Relaxed point defects in CdSe (P63mc)

Each is one defect in a periodic cell, named by the atoms that it adds and removes. Nearby atoms may have rearranged, and its site needn't be the most stable one. Unless it was free, the lattice is the bulk crystal's, which may come from another functional.

One interstitial Co atom (Cd24CoSe24, charge +3, atomic moments summing to 2 μB), loosely relaxed in r2SCAN:
49
Lattice="8.6824 0 -7.076 -4.3412 7.5192 -7.076 4.3412 7.5192 7.076" pbc="T T T"
Co 4.368 6.728 -12.507
Se 4.346 9.041 -11.873
Cd 2.035 8.746 -10.53
Se 6.579 8.857 -7.989
Se 4.36 5.11 -7.868
Se 2.117 8.827 -7.928
Cd -1.853 6.394 -7.256
Cd 4.306 2.581 -7.095
Cd 6.561 6.367 -7.111
Cd 4.356 9.941 -7.126
Cd 8.685 10.174 -7.056
Cd 2.176 6.352 -7.046
Se 4.389 2.578 -4.46
Se -2.164 6.16 -4.502
Se 6.431 6.303 -4.466
Se 4.32 9.979 -4.477
Se 6.573 13.725 -4.463
Se 2.137 6.326 -4.402
Se 8.639 9.934 -4.426
Se 0.024 10.158 -4.327
Cd 2.26 1.32 -3.592
Cd 4.221 12.404 -3.577
Cd 0.164 4.904 -3.461
Cd 4.296 5.05 -3.513
Cd -2.006 8.714 -3.527
Cd 2.147 8.809 -3.486
Cd 6.439 8.772 -3.49
Cd 8.633 5.566 -3.382
Cd 0.037 12.636 -3.358
Cd 8.718 12.266 -3.33
Se 10.754 8.833 -1
Se 4.486 12.491 -0.964
Se 2.299 1.36 -0.938
Se 8.54 4.963 -0.864
Se 4.294 5.106 -0.877
Se 6.518 8.793 -0.857
Se -0.01 5.005 -0.836
Se 2.125 8.853 -0.839
Se 0.007 12.83 -0.54
Cd -0.008 2.435 -0.272
Cd 10.555 6.39 -0.116
Cd 2.138 6.332 -0.016
Cd 4.339 10.012 -0.01
Cd 4.376 2.667 0.088
Cd 6.422 6.321 0.053
Se 4.371 10.011 2.642
Se 2.219 6.225 2.666
Se 6.518 6.309 2.715
Cd 2.191 8.762 3.427

One interstitial Co atom (Cd24CoSe24, charge +1, atomic moments summing to 1.9 μB), relaxed in r2SCAN:
49
Lattice="8.6824 0 -7.076 -4.3412 7.5192 -7.076 4.3412 7.5192 7.076" pbc="T T T"
Co 4.377 7.591 -11.679
Se 4.324 4.997 -7.902
Se 2.161 8.775 -7.903
Se 6.52 8.761 -7.901
Cd 6.504 6.244 -7.061
Cd 2.156 6.264 -7.054
Cd 4.344 10.02 -7.061
Se 8.687 2.482 -4.482
Se -2.222 6.291 -4.49
Se 6.594 13.816 -4.483
Se 4.338 2.525 -4.441
Se 6.507 6.246 -4.412
Se 2.146 6.289 -4.408
Se 0.026 10.031 -4.446
Se 8.686 10.007 -4.443
Se 4.378 10.053 -4.413
Cd 2.202 8.802 -3.551
Cd 0.027 4.989 -3.521
Cd 4.317 5.022 -3.546
Cd 8.695 5.078 -3.512
Cd 6.526 8.756 -3.549
Cd 4.331 12.538 -3.524
Cd 6.424 1.304 -3.438
Cd -2.062 8.832 -3.432
Cd 8.695 12.421 -3.436
Se 2.171 1.255 -0.954
Se 10.827 8.755 -0.952
Se 0.001 12.509 -0.957
Se -0.031 4.996 -0.888
Se 4.332 5.007 -0.896
Se 8.683 4.989 -0.883
Se 2.166 8.764 -0.901
Se 6.506 8.767 -0.899
Se 4.348 12.542 -0.891
Cd -0.019 2.46 -0.111
Cd 2.155 6.255 -0.054
Cd 10.871 6.254 -0.101
Cd 4.335 10.019 -0.051
Cd 2.146 13.789 -0.113
Cd 4.304 2.512 -0.021
Cd 6.504 6.261 -0.048
Cd 0.024 10.035 -0.017
Cd 8.679 9.985 -0.015
Se 2.179 6.234 2.606
Se 6.556 6.286 2.611
Se 4.32 10.045 2.609
Cd 4.381 5.028 3.461
Cd 2.176 8.743 3.464
Cd 6.497 8.794 3.463

One interstitial Co atom (Cd24CoSe24, charge -1), relaxed in r2SCAN:
49
Lattice="8.6824 0 -7.076 -4.3412 7.5192 -7.076 4.3412 7.5192 7.076" pbc="T T T"
Cd 4.317 5.047 -10.584
Cd 2.181 8.745 -10.578
Se 4.28 4.997 -7.925
Se 6.511 8.727 -7.894
Se 2.18 8.763 -7.921
Cd 8.566 2.473 -7.193
Cd 6.481 6.198 -7.05
Cd 4.341 10.038 -7.077
Cd 2.121 6.271 -7.036
Cd 0.053 10.04 -6.967
Cd 8.683 9.985 -7.05
Cd 6.495 13.787 -7.048
Co -2.836 8.43 -5.839
Se 8.731 2.308 -4.467
Se -2.337 6.434 -4.491
Se 4.358 2.503 -4.394
Se 6.541 6.209 -4.397
Se 2.153 6.263 -4.378
Se 4.427 10.029 -4.415
Se 8.683 10.058 -4.402
Se 6.466 13.768 -4.396
Se 0.23 10.124 -4.334
Cd 2.132 1.315 -3.574
Cd 8.711 4.842 -3.599
Cd -0.154 5.152 -3.617
Cd 10.823 8.748 -3.575
Cd 4.337 5.005 -3.523
Cd 6.563 8.721 -3.538
Cd 2.316 8.755 -3.483
Cd 4.325 12.515 -3.495
Cd -1.927 8.923 -3.409
Se 2.276 1.325 -0.878
Se -0.052 4.986 -0.933
Se 4.343 5.001 -0.863
Se 8.682 4.995 -0.917
Se 6.459 8.747 -0.874
Se 10.723 8.737 -0.926
Se -0.101 12.455 -0.915
Se 2.164 8.718 -0.835
Se 4.295 12.505 -0.838
Cd 2.064 13.734 -0.12
Cd 2.135 6.188 -0.011
Cd 6.524 6.239 -0.001
Cd 4.311 9.998 0.049
Cd 8.606 10.01 0.025
Se 2.148 6.238 2.644
Se 6.553 6.322 2.664
Se 4.29 10.092 2.701
Cd 4.372 5.109 3.523

One interstitial Co atom (Cd24CoSe24, atomic moments summing to 1.3 μB), relaxed in r2SCAN:
49
Lattice="8.6824 0 -7.076 -4.3412 7.5192 -7.076 4.3412 7.5192 7.076" pbc="T T T"
Cd 4.295 5.045 -10.584
Cd 2.18 8.739 -10.599
Se 4.287 5.002 -7.934
Se 2.166 8.761 -7.949
Se 6.499 8.742 -7.804
Cd 8.53 2.509 -7.199
Cd 6.468 13.759 -7.064
Cd 6.471 6.196 -7.039
Cd 2.134 6.273 -7.05
Cd 0.032 10.034 -7.02
Cd 4.303 10.029 -7.045
Cd 8.698 10.006 -7.031
Co -2.755 8.468 -5.807
Se 8.72 2.402 -4.455
Se 4.374 2.511 -4.415
Se 6.54 6.221 -4.391
Se 2.183 6.278 -4.396
Se -2.265 6.377 -4.422
Se 4.409 10.023 -4.396
Se 0.133 10.063 -4.369
Se 8.686 10.064 -4.39
Se 6.468 13.773 -4.415
Cd 8.725 4.941 -3.57
Cd -0.049 5.113 -3.599
Cd 10.826 8.752 -3.575
Cd 4.346 5.005 -3.524
Cd 6.562 8.736 -3.53
Cd 2.278 8.769 -3.485
Cd 4.331 12.513 -3.499
Cd -1.985 8.898 -3.294
Se 2.218 1.294 -0.941
Se -0.053 5.01 -0.931
Se 4.332 4.998 -0.873
Se 8.657 4.977 -0.909
Se 10.745 8.72 -0.921
Se 6.47 8.753 -0.87
Se -0.083 12.48 -0.905
Se 2.157 8.729 -0.84
Se 4.315 12.505 -0.844
Cd 2.095 13.684 -0.075
Cd 2.138 6.205 -0.021
Cd 6.505 6.246 -0.016
Cd 4.312 9.993 0.032
Cd 8.624 10.017 0.005
Se 2.169 6.247 2.632
Se 6.538 6.283 2.651
Se 4.298 10.08 2.688
Cd 6.496 8.807 3.388
Cd 4.359 5.062 3.52

One interstitial Co atom (Cd24CoSe24, charge +2, atomic moments summing to 2.8 μB), loosely relaxed in r2SCAN:
49
Lattice="8.6824 0 -7.076 -4.3412 7.5192 -7.076 4.3412 7.5192 7.076" pbc="T T T"
Co 4.352 7.039 -12.508
Cd 2.068 8.76 -10.538
Se 6.58 8.861 -7.966
Se 4.364 5.088 -7.893
Se 2.095 8.806 -7.923
Cd -1.871 6.349 -7.197
Cd 4.318 2.562 -7.101
Cd 2.176 6.318 -7.061
Cd 6.56 6.357 -7.123
Cd 4.336 9.911 -7.104
Cd 8.681 10.221 -7.055
Se 8.696 1.9 -4.686
Se 4.373 2.549 -4.456
Se -2.185 6.228 -4.459
Se 6.459 6.261 -4.472
Se 4.342 9.96 -4.456
Se 2.136 6.306 -4.416
Se 8.66 9.954 -4.424
Se 6.569 13.746 -4.447
Se 0.051 10.157 -4.332
Cd 2.262 1.273 -3.558
Cd 4.291 12.411 -3.577
Cd 0.097 4.916 -3.533
Cd 4.298 5.027 -3.537
Cd 8.656 5.352 -3.465
Cd 6.478 8.743 -3.509
Cd -2.012 8.771 -3.514
Cd 2.16 8.789 -3.49
Cd 8.712 12.323 -3.384
Cd 0.053 12.634 -3.336
Se 10.775 8.797 -0.965
Se 2.257 1.32 -0.905
Se 8.537 4.92 -0.894
Se -0.014 5.028 -0.898
Se 4.289 5.086 -0.894
Se 6.521 8.774 -0.869
Se 4.466 12.459 -0.941
Se 2.108 8.854 -0.841
Se -0.004 12.838 -0.61
Cd -0.02 2.493 -0.222
Cd 10.546 6.335 -0.088
Cd 2.129 6.329 -0.033
Cd 6.428 6.297 0.04
Cd 4.338 9.973 0.012
Cd 4.34 2.644 0.086
Se 2.221 6.2 2.645
Se 6.545 6.275 2.698
Se 4.371 9.972 2.662
Cd 2.182 8.731 3.455
